Relaxed structures: amorphous Al47Ta33La20 oxide

A learned potential made each cell by melting and quenching, and DFT then relaxed it at 0 K.

A cell of the glass, with its volume free (Al17La7O66Ta12), relaxed in r2SCAN+rVV10:
102
Lattice="10.9651 0 0 0 10.9651 0 0 0 10.9651" pbc="T T T"
Al 2.849 8.225 0.018
O 2.206 3.976 0.115
La 0.414 10.723 0.196
O 4.711 1.652 0.341
La 7.031 5.435 0.375
Al 8.947 2.081 0.457
O 10.315 3.469 0.471
O 5.978 7.5 0.653
O 2.883 6.623 0.803
O 6.047 10.103 0.829
O 4.656 4.831 0.928
O 10.383 8.181 1.117
Al 5.889 0.792 1.286
O 7.503 1.385 1.33
O 9.205 5.971 1.412
O 3.447 9.113 1.435
O 10.044 1.164 1.644
O 8.257 3.56 1.595
O 1.891 0.521 1.826
Ta 5.204 8.708 1.873
La 3.053 2.648 2.008
Al 3.948 5.938 2.146
Ta 9.985 4.372 2.213
O 0.716 3.75 2.891
Ta 9.481 7.821 2.89
O 5.719 1.338 2.972
Ta 7.342 2.528 3.005
O 4.981 7.043 2.982
O 9.409 9.679 2.977
O 7.695 7.501 3.118
Al 9.853 0.37 3.175
O 6.23 4.15 3.165
O 2.956 5.003 3.231
O 10.788 6.092 3.207
Al 1.956 0.152 3.53
O 5.845 9.394 3.548
O 8.999 3.886 3.785
O 8.529 1.204 3.978
O 2.865 1.53 4.051
Ta 1.277 5.282 4.156
O 0.31 0.398 4.277
O 2.563 9.637 4.255
Al 6.147 7.73 4.4
O 9.914 7.93 4.855
O 6.849 2.508 4.989
O 4.251 3.34 5.002
O 1.835 6.876 5.007
La 6.503 0.043 5.106
Ta 5.861 4.182 5.085
O 6.526 6.128 5.15
O 4.523 7.926 5.336
O 0.488 4.428 5.626
Al 3.375 1.942 5.707
Ta 2.789 8.456 5.691
O 7.302 8.694 5.674
La 9.375 2.91 5.814
Al 0.474 0.076 6.061
O 4.631 0.754 6.264
O 9.687 10.442 6.254
O 1.95 1.062 6.444
Ta 9.097 8.546 6.426
O 7.275 4.194 6.555
O 1.272 9.538 6.556
O 4.993 5.089 6.745
O 8.544 6.698 7.051
Ta 6.739 6.149 7.156
O 10.739 1.501 7.28
O 3.056 3.078 7.262
O 3.738 9.24 7.375
O 8.021 1.611 7.583
La 0.015 5.792 7.703
O 2.189 7.395 7.65
Al 4.201 10.852 7.744
O 10.482 8.051 7.765
O 5.661 7.461 7.927
O 9.293 3.961 8.033
Al 4.22 4.176 8.005
Ta 1.574 2.045 8.178
Al 1.044 8.867 8.25
O 8.289 9.666 8.15
Ta 9.36 0.25 8.302
Al 3.872 7.541 8.32
Ta 7.566 3.351 8.469
O 1.053 3.865 8.544
O 5.372 2.978 8.734
O 0.096 10.415 8.724
O 3.204 0.991 8.818
O 5.545 0.052 8.907
O 6.86 5.18 8.865
O 3.749 5.537 9.063
Al 4.787 1.511 9.576
La 6.615 8.884 9.751
O 4.161 8.273 9.861
O 0.929 1.852 9.953
O 1.497 8.771 10.024
O 9.196 0.779 10.098
O 0.018 5.727 10.125
O 7.842 2.998 10.235
O 8.339 7.202 10.214
Al 0.629 3.912 10.298
Al 3.344 5.233 10.736
Al 9.905 6.898 10.94

A cell of the glass, with its volume free (Al17La7O66Ta12), relaxed in r2SCAN+rVV10:
102
Lattice="11.154 0 0 0 11.154 0 0 0 11.154" pbc="T T T"
La 5.968 2.045 0.054
O 10.389 4.024 0.109
Al 10.13 10.82 0.186
O 7.97 3.374 0.289
O 4.005 9.023 0.281
Al 1.499 0.449 0.8
Ta 0.458 5.459 0.866
O 8.89 10.471 1.369
O 5.997 8.189 1.534
Al 7.656 9.082 1.575
O 0.438 7.12 1.687
O 0.414 10.577 1.736
Ta 9.162 3.548 1.762
O 1.737 4.417 1.815
Al 4.755 9.523 1.769
O 4.697 0.142 1.859
O 2.28 1.562 1.912
O 9.894 5.377 1.971
O 5.567 3.427 2.056
La 4.07 5.084 2.231
O 8.708 7.848 2.184
O 7.998 1.905 2.405
O 10.752 2.72 2.364
Al 8.391 0.238 2.798
Al 1.385 2.866 2.771
Al 3.92 1.417 2.89
O 6.996 10.294 2.906
O 7.936 4.298 3.121
Ta 10.142 7.155 3.1
Al 6.714 2.811 3.328
Al 11.06 10.391 3.433
O 4.706 9.207 3.544
O 3.335 2.999 3.57
O 3.515 6.791 3.7
O 5.643 1.517 3.796
O 10.805 8.696 3.849
O 9.679 0.242 3.926
Al 5.509 10.882 3.882
O 3.694 0.235 4.19
O 0.315 5.929 4.179
O 1.061 2.956 4.552
O 8.992 6.459 4.605
O 0.902 11.009 4.711
Ta 4.066 8.021 4.942
O 7.215 3.045 5.105
Ta 8.155 4.728 5.077
O 6.332 5.638 5.097
Al 2.936 2.843 5.31
Al 2.498 10.953 5.324
O 9.908 4.037 5.525
O 2.621 4.644 5.544
Ta 0.664 4.689 5.481
O 6.191 10.747 5.554
O 5.905 8.18 5.747
O 2.899 9.246 5.693
O 8.873 9.35 5.933
La 10.666 1.351 5.981
O 2.476 1.353 6.212
O 4.226 6.598 6.415
O 4.24 3.213 6.635
Ta 7.211 9.485 6.578
La 6.156 1.658 6.776
Ta 6.222 6.441 6.807
La 9.856 7.323 6.792
Al 3.758 4.944 6.895
O 0.811 6.055 6.904
O 8.619 1.131 6.985
O 7.894 5.26 6.974
O 0.772 3.536 7.243
O 7.492 7.713 7.543
O 0.026 8.921 7.562
O 0.731 0.473 8.149
O 5.413 5.28 8.173
O 7.138 10.422 8.192
O 4.339 0.315 8.405
La 2.72 2.002 8.517
O 2.897 5.044 8.46
Ta 0.825 4.987 8.594
Al 8.581 1.373 8.719
O 10.194 5.593 8.696
O 2.634 9.197 8.822
Ta 0.872 9.897 8.824
O 7.046 2.278 8.932
O 9.739 2.623 9.038
O 5.248 8.533 9.243
La 8.188 4.53 9.356
Al 4.292 4.977 9.618
O 1.213 3.37 9.732
Ta 4.057 10.134 9.751
Al 7.317 10.29 9.928
O 8.756 0.19 10.068
O 4.391 3.316 10.122
Al 10.912 2.627 10.279
O 1.119 5.943 10.346
O 6.982 6.276 10.347
O 10.997 9.655 10.35
O 5.796 10.935 10.53
O 2.59 0.115 10.559
Ta 5.782 7.584 10.802
O 7.476 8.867 10.898
O 4.421 6.099 10.995
O 0.027 1.145 11.124

A cell of the glass, with its volume free (Al17La7O66Ta12), relaxed in r2SCAN+rVV10:
102
Lattice="10.9654 0 0 0 10.9654 0 0 0 10.9654" pbc="T T T"
O 10.135 5.42 0.154
O 7.917 1.127 0.395
Al 9.002 6.686 0.447
Ta 10.441 3.521 0.488
O 1.305 9.876 0.777
Al 0.213 0.295 1.07
O 5.741 3.821 1.085
O 5.16 1.168 1.305
O 1.051 3.873 1.371
O 9.772 10.247 1.384
Al 2.743 4.208 1.529
O 6.93 9.927 1.466
Al 2.929 1.076 1.676
O 8.49 7.686 1.793
Al 10.164 8.562 1.751
O 9.28 3.506 1.939
O 0.636 7.44 2.014
O 5.482 7.566 1.967
O 1.206 1.172 2.188
O 3.444 2.744 2.233
La 2.934 8.289 2.16
Ta 8.35 0.409 2.312
O 3.019 5.726 2.332
O 3.393 10.549 2.516
Ta 5.472 2.573 2.613
O 7.147 1.836 2.94
Ta 6.7 8.658 2.883
O 9.833 1.199 3.064
O 10.266 5.546 3.384
Al 9.709 3.903 3.606
O 10.274 8.678 3.616
O 8.115 10.06 3.666
Al 0.588 1.38 3.887
O 5.331 9.478 3.944
O 5.572 4.12 3.961
Ta 0.293 6.968 3.988
O 4.752 1.48 4.226
Al 3.932 10.764 4.173
O 0.204 3.128 4.303
O 2.07 7.86 4.316
O 2.281 1.027 4.498
La 3.688 5.807 4.512
O 7.455 7.811 4.508
O 8.44 4.108 4.834
Al 8.981 8.745 4.823
Al 3.389 2.137 5.236
O 2.87 3.773 5.164
O 10.836 0.537 5.32
O 1.216 5.748 5.285
Al 1.146 4.012 5.524
Ta 6.705 4.2 5.494
O 10.015 7.325 5.631
O 3.675 10.043 5.805
O 8.594 9.74 6.227
O 8.259 1.357 6.342
O 4.039 7.24 6.334
La 6.164 8.852 6.287
O 6.03 5.685 6.378
O 6.121 2.858 6.572
Ta 9.752 0.291 6.727
O 3.495 1.753 6.939
La 1.948 8.439 6.869
O 0.772 3.503 7.117
Al 4.025 0.126 7.161
O 5.765 0.055 7.164
Al 6.829 1.428 7.303
Al 9.763 6.597 7.261
O 10.927 9.773 7.451
O 9.28 4.961 7.872
Ta 4.544 6.334 8.012
O 8.798 7.822 8.147
O 10.111 1.645 8.225
O 0.222 6.999 8.188
Al 10.416 3.473 8.292
O 4.103 4.475 8.335
O 5.781 7.783 8.297
O 3.004 10.412 8.392
O 2.879 6.984 8.551
La 2.533 2.671 8.891
O 7.341 1.388 8.994
Ta 10.129 8.865 9.006
O 6.622 4.206 9.092
Al 8.202 4.816 9.345
O 1.17 8.887 9.438
O 9.24 10.443 9.433
O 0.615 3.922 9.625
Al 9.035 1.317 9.781
O 4.894 2.286 9.811
O 9.101 3.321 9.832
O 5.475 10.361 9.966
O 4.946 6.154 10.082
La 1.269 6.276 10.161
Ta 2.539 9.952 10.213
Ta 5.146 4.26 10.25
O 7.767 6.228 10.32
Ta 6.096 0.977 10.545
La 6.126 8.134 10.599
O 2.704 0.859 10.837
O 3.184 4.252 10.781
O 10.096 7.999 10.817
O 10.531 1.544 10.946
O 3.622 8.61 10.873

A cell of the glass, with its volume free (Al16La7O62Ta11), relaxed in r2SCAN+rVV10:
96
Lattice="10.8606 0 0 0 10.8606 0 0 0 10.8606" pbc="T T T"
O 4.948 4.667 0.031
O 2.276 5.643 0.133
Ta 9.211 6.156 0.078
Al 7.215 1.814 0.2
O 2.681 0.474 0.344
La 10.712 0.712 0.483
Al 6.591 4.31 0.519
O 10.19 4.59 0.667
La 4.229 7.06 0.738
O 7.533 5.725 0.914
O 10.052 7.626 0.865
O 8.507 1.174 1.116
O 1.955 8.198 1.149
O 4.405 9.269 1.231
O 6.292 2.78 1.446
O 1.218 3.221 1.355
La 3.65 2.816 1.596
Ta 3.047 10.297 1.984
O 1.019 10.592 2.444
O 4.005 0.833 2.671
Ta 10.655 3.851 2.7
O 8.84 4.066 2.741
O 0.862 5.685 2.757
O 3.81 6.117 2.831
O 10.396 1.907 2.957
La 0.292 8.233 2.992
La 7.857 1.988 3.271
O 2.827 3.61 3.597
O 9.72 9.93 3.745
O 2.837 9.351 3.798
Ta 2.445 5.538 3.862
Al 10.832 0.483 3.958
O 6.881 10.817 4.295
O 0.176 4.045 4.529
O 5.477 3.724 4.625
O 1.979 7.223 4.823
O 6.308 6.248 5.049
Al 8.4 10.105 4.953
Al 3.774 3.332 5.104
O 10.236 7.573 5.09
O 7.726 8.411 5.051
O 9.242 0.898 5.236
O 4.048 1.534 5.246
O 5.115 9.26 5.163
O 1.092 0.427 5.307
O 8.45 3.531 5.28
Ta 6.815 4.568 5.618
O 3.274 5.067 5.592
Ta 3.177 8.879 5.593
Ta 5.549 0.388 5.651
Al 6.034 7.842 5.737
O 6.716 1.852 5.857
Al 10.149 4.405 5.997
Al 2.381 1.168 6.213
Al 0.712 7.209 6.232
O 8.806 5.622 6.306
Al 8.591 2.077 6.366
O 2.509 2.944 6.416
Ta 8.79 7.498 6.436
O 0.74 5.485 6.547
O 3.39 10.523 6.643
O 4.288 7.569 6.653
O 1.687 8.578 6.824
O 8.537 9.884 6.917
O 10.155 2.897 7.018
Al 2.251 4.608 7.061
O 6.963 7.558 7.252
O 6.515 4.364 7.424
O 5.897 10.739 7.463
O 10.268 7.79 7.556
La 0.024 10.128 7.605
O 1.582 1.125 7.961
O 7.881 1.789 7.97
O 3.563 5.212 8.207
Al 0.508 2.536 8.25
Al 3.988 6.922 8.273
Al 6.679 2.958 8.49
O 1.297 4.079 8.514
Ta 7.62 10.652 8.639
O 4.943 2.688 8.736
Al 6.928 7.447 8.993
La 3.846 0.661 9.204
O 9.36 0.078 9.289
O 8.327 6.468 9.317
O 2.762 7.691 9.307
O 5.316 7.023 9.398
Al 4.079 4.067 9.456
O 7.283 9.053 9.519
O 0.108 6.113 9.791
O 0.611 9.348 9.829
O 0.032 2.507 9.926
O 6.413 0.733 9.952
O 7.356 3.351 10.087
O 2.837 3.101 10.233
Ta 1.18 7.678 10.359
Ta 1.072 4.257 10.488

A cell of the glass, with its volume free (Al17La7O66Ta12), relaxed in r2SCAN+rVV10:
102
Lattice="11.0229 0 0 0 11.0229 0 0 0 11.0229" pbc="T T T"
O 9.685 2.552 0.079
O 1.809 10.422 0.086
O 7.121 3.959 0.247
O 10.785 7.093 0.246
O 3.962 4.245 0.267
Ta 6.408 5.659 0.337
Al 0.765 8.783 0.255
Al 3.779 8.302 0.375
O 1.821 2.609 0.47
O 4.814 6.887 0.798
O 2.161 7.879 0.847
Al 8.072 2.593 0.914
La 5.832 0.297 0.96
O 3.52 1.125 1.146
Al 0.16 2.563 1.113
O 7.664 6.515 1.337
Al 3.551 2.934 1.469
O 8.197 9.228 1.602
Ta 9.499 10.626 1.621
O 4.411 9.392 1.695
O 0.078 9.553 1.69
O 8.074 0.999 1.86
O 5.348 2.488 2.033
O 10.962 1.092 2.063
O 10.794 3.964 2.084
La 0.806 6.147 2.24
O 5.5 5.02 2.33
Al 8.436 7.682 2.405
O 8.12 3.386 2.595
Al 4.583 6.482 2.578
La 1.97 10.69 2.669
O 2.728 3.873 2.759
O 10.126 7.553 2.772
O 3.021 6.838 3.237
Al 5.233 9.168 3.255
O 6.367 10.497 3.265
Ta 6.085 3.534 3.492
O 5.588 7.489 3.625
Ta 9.672 3.793 3.73
O 9.31 10.445 3.762
O 2.867 1.398 3.946
O 9.867 5.512 4.111
O 8.002 7.684 4.178
Ta 7.733 0.282 4.413
O 6.794 1.927 4.442
O 7.157 4.899 4.372
Ta 2.472 3.192 4.506
O 0.564 3.343 4.487
O 1.484 9.235 4.502
Al 2.318 7.69 4.595
O 4.217 9.637 4.596
O 4.605 3.304 4.657
O 0.89 6.718 4.807
La 10.231 8.405 4.845
Ta 6.899 6.516 5.307
O 9.184 3.515 5.561
La 4.652 0.928 5.675
O 2.528 4.688 5.831
O 6.787 10.531 5.837
O 8.954 1.019 5.892
O 5.273 5.76 5.924
Al 4.633 8.725 6.036
O 3.295 7.532 6.115
O 2.495 2.014 6.321
La 0.096 5.109 6.286
O 6.226 8.13 6.426
Al 3.688 5.788 6.568
O 8.111 6.165 6.733
Al 9.12 2.514 6.998
O 8.933 9.369 7.006
O 0.322 10.981 7.048
Al 7.179 9.412 7.23
O 4.229 9.943 7.221
Al 9.584 10.959 7.152
O 10.892 2.839 7.398
O 5.987 1.481 7.56
Ta 1.282 1.559 7.689
O 0.849 6.872 7.695
La 1.932 9.061 7.826
O 7.932 3.607 8.07
O 9.073 1.183 8.346
Al 8.044 5.434 8.343
O 3.593 5.662 8.305
O 2.456 0.213 8.529
O 9.723 5.61 8.843
O 6.523 9.822 8.759
Ta 6.528 2.518 8.931
O 2.536 2.73 8.919
Al 4.826 10.108 8.916
O 5.098 3.632 9.101
Ta 0.188 6.538 9.505
O 0.548 8.547 9.529
O 0.566 1.329 9.61
Ta 3.214 4.342 9.568
O 6.91 6.015 9.567
O 3.878 8.862 9.744
O 4.474 0.544 9.927
Al 9.861 1.234 9.923
O 1.503 5.254 9.989
Ta 2.515 0.951 10.425
O 7.179 1.623 10.49
O 9.573 10.789 10.782

A cell of the glass, with its volume free (Al16La7O62Ta11), relaxed in r2SCAN+rVV10:
96
Lattice="10.7627 0 0 0 10.7627 0 0 0 10.7627" pbc="T T T"
O 9.568 6.309 0.116
O 4.019 9.35 0.129
O 3.316 4.256 0.336
Ta 5.163 5.032 0.257
Al 0.488 6.739 0.308
O 0.302 10.744 0.672
O 5.882 3.407 0.93
O 0.627 5.006 0.927
La 8.516 10.182 0.911
O 1.213 2.522 0.971
Al 9.372 4.802 1.132
O 3.352 0.922 1.161
Al 4.9 1.894 1.182
Al 1.603 0.706 1.639
O 6.152 0.67 1.655
Al 1.963 4.033 1.656
O 5.369 6.232 1.706
O 0.354 7.758 1.744
O 7.977 5.538 1.983
O 7.312 8.477 2.13
O 9.374 3.464 2.3
La 4.786 9.637 2.47
O 2.19 9.875 2.609
O 9.21 0.905 2.673
O 3.066 7.553 2.736
O 3.067 4.851 2.787
La 7.287 2.644 2.944
Al 10.513 2.432 3.13
O 4.742 2.507 3.082
Ta 7.229 6.854 3.095
O 1.109 1.227 3.293
O 0.952 3.803 3.287
Ta 1.252 8.145 3.287
Ta 4.283 6.21 3.378
O 5.473 7.691 3.906
O 5.99 5.191 3.985
O 0.1 9.604 4.08
Al 9.632 0.156 4.215
O 3.78 0.389 4.302
O 0.953 6.545 4.272
O 8.355 6.901 4.511
Ta 1.98 10.655 4.542
Ta 1.901 4.774 4.644
O 9.919 1.927 4.826
O 6.393 1.489 4.956
Ta 4.543 2.075 4.967
O 8.287 10.31 5.033
O 2.844 3.161 5.121
O 3.529 5.904 5.096
O 2.367 8.86 5.121
O 7.945 3.897 5.333
Al 6.384 4.65 5.618
O 5.5 9.7 5.753
Al 8.887 2.621 6.07
O 0.768 4.57 6.07
O 1.225 0.354 6.178
O 5.311 3.432 6.292
La 9.538 5.917 6.379
Ta 6.977 10.62 6.368
La 4.742 7.707 6.548
O 3.909 1.436 6.775
O 6.258 5.844 6.88
O 8.472 1.319 7.183
La 1.299 2.497 7.173
O 9.697 3.446 7.403
O 10.149 7.856 7.388
La 1.422 8.956 7.531
O 7.586 9.229 7.459
O 2.838 6.175 7.588
O 6.1 0.917 7.794
Ta 5.011 2.392 8.109
O 3.153 3.265 8.233
O 3.62 8.653 8.293
Al 9.091 8.967 8.294
O 8.357 5.909 8.36
O 7.057 3.334 8.496
Al 6.733 5.13 8.462
O 10.373 10.098 8.655
Ta 8.712 2.396 8.903
O 5.029 4.445 9.019
Ta 2.937 5.043 8.987
O 1.139 4.481 9.205
O 2.156 0.161 9.262
O 0.038 1.979 9.278
Al 0.484 0.327 9.754
O 4.69 1.593 9.935
Al 8.256 6.774 9.884
Al 3.325 8.049 9.923
O 8.446 8.494 9.87
O 8.27 0.988 9.983
O 1.609 7.527 9.989
O 6.702 5.917 10.142
O 4.002 6.443 10.091
Al 3.597 0.196 10.243
Al 0.353 3.404 10.379
O 9.321 3.686 10.403
